Computed properties of SrTlO6I (P312)

SrTlO6I was built from BaTlO6I (P312; itself a constructed crystal) by replacing Ba by Sr.

We optimised the atoms and lattice with plane-wave r2SCAN in our DFT code, keeping the symmetry. We then ran the hybrid HSE06 (VASP) on the result. For comparison we relaxed it with PBEsol (our DFT code).

Computing times, on virtual CPUs of a shared AMD EPYC server
Method | k-points | One run
r2SCAN (our DFT code) | 5×5×4 | 30 s on 1 CPU
PBEsol (our DFT code) | 5×5×4 | 20 s on 1 CPU
r2SCAN+D3(BJ)-ATM (our DFT code) | 5×5×4 | 18 s on 1 CPU
CAM-B3LYP (VASP) | 3×3×3 | not given
HSE06 (VASP) | 3×3×3 | not given
HSE06+BSE (VASP) | 6×6×5 | not given
One run is the wall time to compute the 9-atom cell from scratch, at fixed geometry with those k-points, plus any analysis of its bands, orbitals and charges, which differs between methods. The time of a method with +BSE in its name includes its semilocal bands and screening, but not the run whose gap it borrows.

Spin-orbit coupling is left out of the properties listed below, though the crystal holds I and Tl. The formation energy's elemental references include the I2 molecule.

The crystal is trigonal (P312). Its primitive cell in extended XYZ format, in Å:
9
Lattice="5.5294 0 0 -2.7647 4.7886 0 0 0 5.2117" pbc="T T T"
O 1.949 0.284 4.12
O 4.309 1.546 4.12
O 2.036 2.959 4.12
O 3.493 2.959 1.091
O 3.581 0.284 1.091
O 1.22 1.546 1.091
I 2.765 1.596 0
Sr 0 3.192 2.606
Tl 0 0 0

Sr has 6 O at 2.55 Å; Tl has 6 O at 2.25 Å; I has 6 O at 1.89 Å.

Band gap (eV): r2SCAN gives 2.20, HSE06 gives 3.24, PBEsol gives 1.66
Formation energy (eV/atom): r2SCAN gives −1.227, PBEsol gives −1.197
Volume per atom (Å³): r2SCAN gives 15.33, PBEsol gives 15.26
Mean static permittivity: r2SCAN gives 11.1, PBEsol gives 11.8
Bulk modulus (GPa): PBEsol gives 81
Harmonic-mean electron mass (m_e): r2SCAN gives 0.437, PBEsol gives 0.421

In r2SCAN the gap is indirect; the valence edge is mainly O p. CAM-B3LYP typically makes a semiconductor's gap 2.5 eV too wide. The hybrid CAM-B3LYP in the program VASP disagrees on the band gap, giving 6.20 eV. AK13 in the program VASP disagrees on the harmonic-mean electron mass, giving 0.767 m_e. Excitons were added by the Bethe-Salpeter equation (HSE06+BSE, in VASP), on r2SCAN bands moved rigidly to the gap of HSE06. In tests, such excitons' binding energies lay 10 to 90% above those of published calculations. The ions are held still. In a polar crystal their screening weakens the real binding, at times severalfold if it is well under 1 eV. In HSE06+BSE, the lowest direct exciton's binding energy is 0.75 eV. The binding energy counts from the smallest direct gap, and that exciton is dark or weak.

At 0 K, r2SCAN finds no imaginary vibration at the zone centre.